Relaxed structures: amorphous In70Ga16W14 oxide

A learned potential made each cell by melting and quenching, and DFT then relaxed it at 0 K.

A cell of the glass, with its volume free (Ga6In26O63W5), relaxed in r2SCAN+rVV10:
100
Lattice="11.0095 0 0 0 11.0095 0 0 0 11.0095" pbc="T T T"
O 0.413 0.836 0.144
O 1.613 3.692 0.172
In 6.425 1.281 0.382
W 6.933 6.759 0.367
O 9.613 3.175 0.488
O 10.726 6.478 0.61
O 8.078 8.111 0.742
O 2.659 9.931 0.917
In 9.527 1.085 1.019
Ga 9.975 8.167 1.145
In 10.946 4.546 1.268
O 4.292 5.109 1.325
O 5.245 10.737 1.429
O 5.647 7.542 1.539
O 5.14 2.465 1.656
O 7.4 5.521 1.688
In 3.055 3.396 1.774
O 10.176 10.053 1.824
In 1.198 0.086 1.885
O 7.769 1.413 2.021
O 2.723 1.453 2.362
O 1.858 5.135 2.601
Ga 4.459 0.929 2.739
In 6.106 3.973 2.717
O 10.968 1.682 2.889
O 9.582 7.621 2.909
In 5.784 9.17 2.86
O 10.235 4.673 3.245
In 3.837 5.984 3.189
O 2.968 7.811 3.455
In 8.543 5.931 3.62
O 1.073 9.895 3.64
O 3.907 10.233 3.582
O 4.127 3.867 3.722
In 9.641 9.591 3.785
O 7.472 10.049 3.917
O 7.615 3.364 3.968
O 6.165 5.782 3.953
In 7.589 1.225 4.063
Ga 0.812 5.047 4.108
O 5.439 1.243 4.278
W 2.559 9.262 4.434
W 0.203 1.996 4.697
O 1.484 3.371 4.736
O 5.598 8.321 4.785
O 9.608 0.578 4.88
O 1.259 0.858 5.396
O 3.751 5.949 5.429
O 9.251 8.431 5.445
Ga 5.528 6.575 5.498
O 8.562 5.5 5.643
O 0.672 5.838 5.743
O 1.61 8.369 5.749
In 3.719 3.714 5.782
In 7.311 9.052 5.938
O 10.139 2.852 5.994
In 7.392 3.744 5.988
O 3.253 10.176 6.039
In 4.982 0.394 6.124
O 7.272 1.597 6.275
O 5.588 4.335 6.866
In 10.227 4.892 6.877
In 2.344 6.534 6.92
O 6.534 7.142 6.947
In 9.094 0.895 6.995
O 4.118 2.034 7.021
In 10.484 8.588 7.066
O 6.019 10.035 7.264
O 2.517 4.484 7.511
O 0.621 10.344 7.529
Ga 2.315 9.398 7.557
O 8.809 9.888 7.641
O 3.643 8.001 7.659
O 8.43 4.186 7.857
O 9.8 6.762 8.026
O 1.16 7.838 8.128
In 7.819 6.192 8.268
In 5.455 8.312 8.439
In 5.223 2.959 8.524
O 9.837 1.655 8.728
O 1.792 2.231 8.828
O 0.201 4.604 8.944
In 0.572 0.535 9.175
O 2.706 10.357 9.207
W 1.918 3.935 9.266
O 7.281 7.948 9.426
In 8.749 3.287 9.679
In 0.259 6.884 9.697
In 8.544 9.546 9.715
O 6.754 2.666 9.817
O 3.844 3.941 9.758
O 2.276 5.965 9.873
O 5.444 6.499 10.09
O 4.458 1.108 10.297
O 7.904 5.524 10.262
O 5.006 9.236 10.262
O 10.378 8.778 10.354
O 8.11 0.259 10.637
Ga 3.928 5.654 10.607
W 3.82 10.466 10.66

A cell of the glass, with its volume free (Ga6In26O63W5), relaxed in r2SCAN+rVV10:
100
Lattice="10.9824 0 0 0 10.9824 0 0 0 10.9824" pbc="T T T"
W 8.543 0.052 0.003
O 1.509 8.353 0.037
O 4.233 0.272 0.153
In 7.073 4.722 0.208
O 0.819 5.297 0.348
O 7.692 9.455 0.305
O 3.615 6.048 0.537
Ga 3.695 4.182 0.644
O 6.512 6.631 0.768
O 9.096 5.743 0.868
O 4.665 8.609 0.91
O 7.116 1.009 1
O 1.633 10.501 1.224
O 10.12 8.349 1.371
In 5.815 10.316 1.37
In 3.028 1.323 1.485
O 10.98 2.943 1.743
O 9.47 0.343 1.76
In 8.124 7.562 1.768
W 0.732 9.043 1.899
In 8.921 2.444 2.014
O 7.247 3.755 2.048
O 3.984 3.189 2.147
In 0.059 5.045 2.286
In 3.858 7.472 2.444
O 1.81 7.748 2.649
O 4.869 0.55 2.794
In 5.89 2.337 2.87
O 7.194 9.267 2.901
O 4.646 5.734 3.085
O 2.26 1.105 3.401
O 1.705 4.282 3.378
O 0.227 9.729 3.468
In 8.709 10.648 3.579
O 7.718 1.567 3.736
O 10.603 6.512 3.688
O 7.663 6.64 3.707
In 0.704 2.408 3.82
Ga 3.504 4.361 3.82
O 9.802 3.666 3.925
O 4.378 8.919 3.921
In 6.253 5.131 4.323
In 3.718 10.908 4.404
O 5.04 3.446 4.475
O 10.256 0.972 4.649
In 6.25 8.227 4.574
In 9.248 5.575 4.956
In 1.209 6.585 5.022
O 2.973 5.643 5.216
O 9.066 9.35 5.204
In 8.741 2.373 5.41
In 0.088 10.223 5.61
O 7.708 4.335 5.697
O 5.166 0.716 5.808
O 1.778 2.585 5.754
O 5.883 6.561 5.889
O 1.194 8.435 5.959
O 2.424 10.861 6.059
O 10.965 5.333 6.267
O 6.741 9.268 6.332
O 7.895 0.681 6.603
O 8.577 6.866 6.698
O 3.939 8.156 6.791
In 3.915 6.037 6.983
W 8.521 8.653 6.958
Ga 2.514 9.224 7.016
W 6.202 0.62 7.246
W 1.792 1.595 7.22
O 9.523 2.937 7.23
O 5.083 4.367 7.212
O 0.332 0.563 7.327
In 6.914 5.319 7.506
O 10.134 9.267 7.515
Ga 10.855 4.177 7.64
O 3.378 1.569 8.127
O 6.165 2.186 8.105
In 5.562 8.437 8.08
O 1.105 2.895 8.371
O 5.416 10.45 8.416
O 2.836 5.192 8.627
O 7.759 8.705 8.559
O 1.986 9.821 8.675
In 4.26 3.37 8.781
In 8.42 2.543 8.923
O 5.926 6.6 8.936
O 7.656 4.422 9.234
O 0.037 7.008 9.203
O 7.89 0.547 9.345
In 0.166 9.058 9.347
O 10.274 4.355 9.384
O 3.85 7.949 9.511
In 2.105 6.533 10.031
Ga 10.219 5.894 10.401
O 10.17 10.452 10.411
In 3.147 9.685 10.466
In 0.439 3.069 10.639
O 5.174 3.893 10.566
Ga 5.087 7.059 10.652
O 9.356 2.154 10.781
O 2.495 2.843 10.937

A cell of the glass, with its volume free (Ga6In26O63W5), relaxed in r2SCAN+rVV10:
100
Lattice="10.969 0 0 0 10.969 0 0 0 10.969" pbc="T T T"
In 3.897 9.781 0.068
O 6.11 3.428 0.355
O 2.654 4.805 0.362
O 10.128 0.529 0.51
O 8.447 6.612 0.504
O 5.854 9.184 0.527
O 1.527 2.143 0.71
W 5.551 1.78 0.808
O 10.243 4.099 0.911
O 3.111 8.236 1.149
O 5.553 6.311 1.448
In 0.959 0.147 1.452
O 8.652 9.259 1.479
O 6.764 0.81 1.636
O 4.275 2.14 1.967
In 2.239 3.665 2.011
Ga 9.093 7.548 1.971
O 8.088 4.273 2.103
O 3.109 10.796 2.144
In 6.773 9.707 2.347
O 10.878 7.191 2.371
Ga 4.271 7.418 2.414
O 2.628 6.337 2.579
W 9.903 3.88 2.77
O 10.187 2.156 2.921
O 0.648 4.657 3.084
In 6.735 5.577 3.075
O 3.848 4.298 3.27
O 5.048 8.954 3.29
O 0.283 10.536 3.324
O 8.155 7.1 3.526
W 3.365 0.82 3.621
O 2.158 2.125 3.552
W 1.169 6.719 3.592
In 9.465 0.357 4.061
O 7.67 10.171 4.123
O 5.024 1.07 4.213
O 4.994 6.541 4.168
O 1.727 8.32 4.166
O 9.249 4.469 4.345
O 8.063 1.816 4.577
O 6.094 4.315 4.637
W 4.16 4.799 4.942
O 0.009 6.451 5.035
Ga 0.923 9.832 5.003
O 2.701 10.743 4.959
O 2.535 5.793 5.126
In 5.386 8.342 5.267
In 6.7 0.564 5.446
In 9.059 7.311 5.54
O 10.068 9.224 5.455
In 7.791 3.524 5.637
O 3.582 3.237 5.677
O 10.853 0.716 5.847
O 7.181 7.881 6.335
O 3.742 8.125 6.54
O 5.507 10.209 6.514
O 8.173 5.351 6.651
In 1.254 6.361 6.798
In 0.393 2.374 6.941
O 4.828 5.165 6.882
O 1.274 9.671 6.945
O 6.449 2.289 6.992
O 0.532 4.412 7.035
In 3.397 10.27 7.003
Ga 10.12 10.305 7.007
O 8.296 10.925 6.99
O 9.263 2.95 7.224
In 4.51 2.878 7.495
O 10.18 6.874 7.484
Ga 9.746 4.833 7.616
In 6.518 6.145 7.605
O 3.169 1.23 7.739
In 7 9.492 7.983
In 7.967 1.668 8.364
Ga 3.861 7.626 8.364
O 2 7.113 8.532
O 5.763 7.881 8.558
O 10.259 10.028 8.824
O 0.671 2.045 8.944
O 3.443 9.38 8.986
In 1.225 9.256 9.093
O 3.957 3.257 9.415
O 9.624 5.06 9.424
O 7.218 0.07 9.492
O 8.14 8.411 9.507
In 9.76 7.114 9.596
O 6.603 5.438 9.653
In 2.562 1.655 9.762
O 4.098 6.754 10.033
O 8.501 2.568 10.142
In 8.843 10.209 10.536
O 4.607 0.818 10.565
In 10.532 2.411 10.642
In 4.641 4.846 10.555
In 6.472 7.406 10.631
O 0.424 7.915 10.59
O 1.935 10.656 10.596
In 8.176 4.506 10.895
In 2.137 6.765 10.957

A cell of the glass, with its volume free (Ga6In26O63W5), relaxed in r2SCAN+rVV10:
100
Lattice="10.9619 0 0 0 10.9619 0 0 0 10.9619" pbc="T T T"
W 3.895 9.365 0.016
O 2.371 8.281 0.326
In 10.937 5.036 0.611
O 10.785 9.579 0.636
O 7.712 8.006 0.845
In 9.577 0.293 0.906
O 1.738 3.827 1.002
O 4.201 5.548 0.955
In 5.398 2.009 1.064
O 8.843 4.648 1.155
In 1.914 1.67 1.269
O 4.841 8.55 1.373
O 2.644 10.562 1.599
O 0.003 1.54 1.976
In 9.043 6.902 2.051
In 1.233 9.039 2.056
In 6.859 9.412 2.164
O 5.991 0.401 2.261
O 3.641 2.054 2.344
O 0.115 6.391 2.27
O 6.102 3.416 2.579
O 8.53 10.736 2.638
Ga 7.864 4.027 2.669
In 4.218 6.883 2.669
In 4.029 0.028 3.223
O 2.422 7.741 3.271
O 8.649 2.566 3.44
O 8.169 5.615 3.493
O 8.148 8.177 3.569
O 3.189 5.162 3.715
O 5.264 9.277 3.688
In 4.378 3.359 3.835
O 0.378 9.432 3.847
In 7.111 1.208 3.934
In 10.713 2.401 3.87
In 1.191 5.807 4.047
O 5.508 6.389 4.213
In 9.398 9.804 4.336
O 5.003 1.371 4.548
O 10.707 4.384 4.598
Ga 7.303 6.792 4.672
O 1.708 2.27 4.823
O 2.776 10.407 4.764
Ga 1.925 8.717 4.887
O 10.32 0.753 5.163
O 0.697 7.302 5.446
O 7.779 10.637 5.418
Ga 5.133 9.003 5.452
In 4.112 5.878 5.777
O 3.519 8.086 5.84
In 1.394 0.48 5.925
O 7.134 2.251 5.883
O 4.502 3.747 5.906
O 6.662 8.048 6.006
O 7.777 5.696 6.207
O 9.319 8.636 6.239
In 9.579 4.774 6.288
O 2.128 5.268 6.307
In 8.878 1.407 6.548
In 2.528 3.245 6.472
In 5.348 1.387 6.594
O 1.091 9.455 6.59
O 5.431 10.137 6.912
Ga 7.419 9.534 7.025
W 10.832 8.105 7.062
O 3.269 1.392 7.227
O 10.033 3.012 7.326
O 10.483 6.254 7.537
O 4.716 6.652 7.6
O 0.368 0.933 7.778
In 6.718 6.598 7.779
O 8.109 0.109 8.036
In 3.578 8.45 7.97
In 1.482 5.532 8.293
O 1.649 7.601 8.342
O 1.505 3.414 8.358
O 7.82 2.722 8.605
O 7.587 8.365 8.552
O 10.322 8.875 8.622
O 5.645 1.126 8.825
W 0.081 2.24 8.985
O 3.573 4.975 9.165
In 3.391 1.076 9.279
O 2.835 10.003 9.297
W 7.364 1.144 9.442
O 7.501 5.896 9.57
O 4.817 8.464 9.741
O 10.359 3.904 9.83
O 9.668 1.396 9.974
Ga 8.27 7.566 10.089
O 1.414 1.553 10.153
In 8.245 4.1 10.153
In 0.595 8.222 10.153
O 1.602 5.744 10.434
O 3.855 2.819 10.672
O 9.958 6.923 10.717
W 3.149 4.597 10.836
O 7.66 10.905 10.794
O 7.093 2.464 10.936
O 4.542 0.138 10.954

A cell of the glass, with its volume free (Ga5In25O63W6), relaxed in r2SCAN+rVV10:
99
Lattice="10.9871 0 0 0 10.9871 0 0 0 10.9871" pbc="T T T"
O 7.303 3.676 0.315
O 7.259 7.082 0.469
O 4.88 1.195 0.573
Ga 3.106 0.557 0.715
O 0.344 7.919 0.725
In 6.642 0.159 0.777
In 0.286 0.704 0.888
In 9.09 8.134 0.965
In 4.954 3.189 1.142
O 4.394 8.093 1.06
O 1.849 10.133 1.257
O 1.005 5.015 1.563
O 9.522 5.986 1.555
O 9.947 10.264 1.605
In 7.587 5.294 1.691
O 7.238 9.453 1.794
O 10.884 2.44 1.878
O 3.304 4.07 1.891
In 2.908 6.118 1.933
Ga 1.622 3.262 2.159
O 2.458 1.477 2.318
O 7.584 1.174 2.408
O 6.104 4.06 2.68
In 0.606 9.053 2.688
In 5.63 8.307 2.786
O 5.036 1.81 3.231
In 10.892 5.845 3.23
O 6.852 6.637 3.185
O 1.548 7.189 3.252
O 9.625 8.311 3.252
In 8.64 10.338 3.337
O 4.169 6.741 3.497
O 8.262 3.379 3.713
O 4.472 9.733 3.74
W 6.697 2.159 3.765
In 10.176 2.56 3.848
O 0.848 3.927 3.903
In 3.062 0.446 4.03
In 5.371 5.243 4.304
O 1.731 9.82 4.289
O 9.995 0.556 4.424
In 8.195 7.371 4.635
O 7.365 9.238 4.634
O 3.42 4.279 4.682
O 9.447 5.769 4.68
In 3.029 8.159 4.717
O 6.967 0.925 5.014
O 1.575 1.818 5.091
O 6.146 3.352 5.361
W 2.125 3.514 5.627
In 5.68 10.027 5.588
O 4.241 0.583 5.734
In 8.175 4.387 5.692
O 6.758 5.939 5.792
O 4.902 8.048 5.826
O 9.667 3.012 6.067
In 10.754 0.908 6.327
O 1.776 7.655 6.302
O 1.089 4.795 6.411
In 5.091 2.089 6.826
O 3.196 3.03 6.982
O 9.29 5.804 7.332
In 5.573 6.856 7.384
O 10.239 8.447 7.407
O 1.173 10.719 7.384
O 9.045 0.273 7.527
Ga 1.149 8.938 7.455
O 6.099 10.732 7.608
O 0.651 2.29 7.658
O 7.453 7.933 7.695
In 10.486 3.97 7.842
In 1.907 6.223 7.822
O 3.859 5.579 7.89
O 3.827 9.251 7.875
W 9.061 7.356 8.218
O 6.322 2.653 8.38
O 4.036 1.101 8.552
O 6.909 5.429 8.689
In 1.934 1.178 8.76
W 4.74 10.385 8.798
O 1.502 7.995 8.993
O 8.832 3.544 9.07
O 0.705 5.078 9.108
W 9.017 10.933 9.264
O 5.047 7.268 9.397
W 7.097 3.855 9.457
O 8.781 9.212 9.699
O 10.651 0.371 9.838
Ga 4.117 5.689 9.751
O 9.475 6.801 9.88
O 7.852 0.927 10.211
O 5.935 9.79 10.189
O 3.305 10.316 10.19
O 5.084 4.267 10.329
O 1.892 1.659 10.754
O 2.706 6.35 10.814
Ga 5.83 8.011 10.838
In 2.333 8.534 10.831
In 0.22 5.954 10.898

A cell of the glass, with its volume free (Ga6In26O63W5), relaxed in r2SCAN+rVV10:
100
Lattice="10.9541 0 0 0 10.9541 0 0 0 10.9541" pbc="T T T"
O 4.343 9.447 0.275
O 9.594 4.108 0.375
O 8.156 6.599 0.4
In 7.551 8.734 0.598
O 9.667 9.123 0.642
O 6.746 2.967 0.706
O 2.904 0.919 0.841
In 4.186 7.477 0.8
In 0.441 7.814 0.798
O 3.811 3.384 1.258
O 7.056 10.878 1.28
In 1.097 0.045 1.56
In 4.759 0.026 1.627
O 5.261 5.521 1.657
In 8.867 0.868 1.883
O 10.756 1.961 1.954
O 0.055 6.149 1.996
O 6.21 7.931 1.971
O 1.393 9.097 2.239
Ga 6.327 2.808 2.45
O 3.017 6.929 2.464
In 3.477 4.941 2.684
Ga 6.578 6.177 2.805
O 8.389 5.861 2.951
O 5.243 1.461 3.115
O 4.249 9.483 3.054
O 10.118 10.601 3.069
O 1.901 1.116 3.28
O 7.897 2.056 3.266
O 1.808 3.844 3.274
Ga 2.707 8.487 3.431
W 0.74 2.456 3.481
W 10.153 5.964 3.528
O 6.379 4.276 3.646
O 7.645 9.551 3.561
O 10.168 4.035 3.695
O 9.867 7.905 3.793
Ga 5.883 8.815 3.767
O 6.218 7.072 4.427
W 9.306 9.58 4.38
In 8.283 3.673 4.615
In 6.547 0.823 4.73
O 3.797 5.236 4.691
O 0.576 6.107 4.697
O 0.335 1.996 5.195
O 8.464 0.207 5.295
O 2.805 8.24 5.261
O 5.625 9.993 5.264
In 5.187 4.021 5.486
O 8.861 5.676 5.619
O 6.732 2.617 5.821
O 10.566 9.895 5.761
In 2.342 6.151 5.873
Ga 7.333 6.888 5.92
O 8.449 8.453 5.938
O 9.278 3.122 6.419
In 3.889 9.735 6.429
O 4.046 2.629 6.465
O 2.372 0.191 6.649
In 9.865 1.033 6.622
O 1.536 4.232 6.567
In 2.015 2.263 6.774
In 10.58 4.84 6.838
O 6.391 5.22 6.805
O 6.199 7.906 7.126
In 10.225 8.289 7.177
O 0.593 6.723 7.298
In 7.775 3.777 7.726
O 3.338 6.426 7.67
In 7.329 9.567 7.719
O 5.395 10.77 7.818
O 8.785 0.1 8.147
O 0.331 1.611 8.093
In 4.936 1.877 8.14
In 5.299 6.441 8.181
O 3.375 9.266 8.554
O 6.84 2.321 8.739
O 8.838 8.368 8.721
O 0.562 9.15 8.658
In 1.769 10.843 8.668
O 9.786 4.26 8.756
In 1.974 7.495 8.809
O 2.932 1.636 8.94
O 7.474 5.121 9.367
Ga 4.845 10.059 9.564
O 4.399 3.545 9.674
In 9.816 10.079 9.721
O 6.745 9.747 9.84
In 10.618 2.459 9.981
O 10.609 6.532 10.099
O 5.176 6.532 10.174
W 9.156 5.497 10.332
O 4.935 0.971 10.402
In 7.054 1.132 10.394
O 0.595 0.23 10.491
O 9.113 1.165 10.744
W 3.224 2.446 10.747
O 1.561 3.106 10.651
In 5.858 4.628 10.766
O 2.221 7.38 10.807
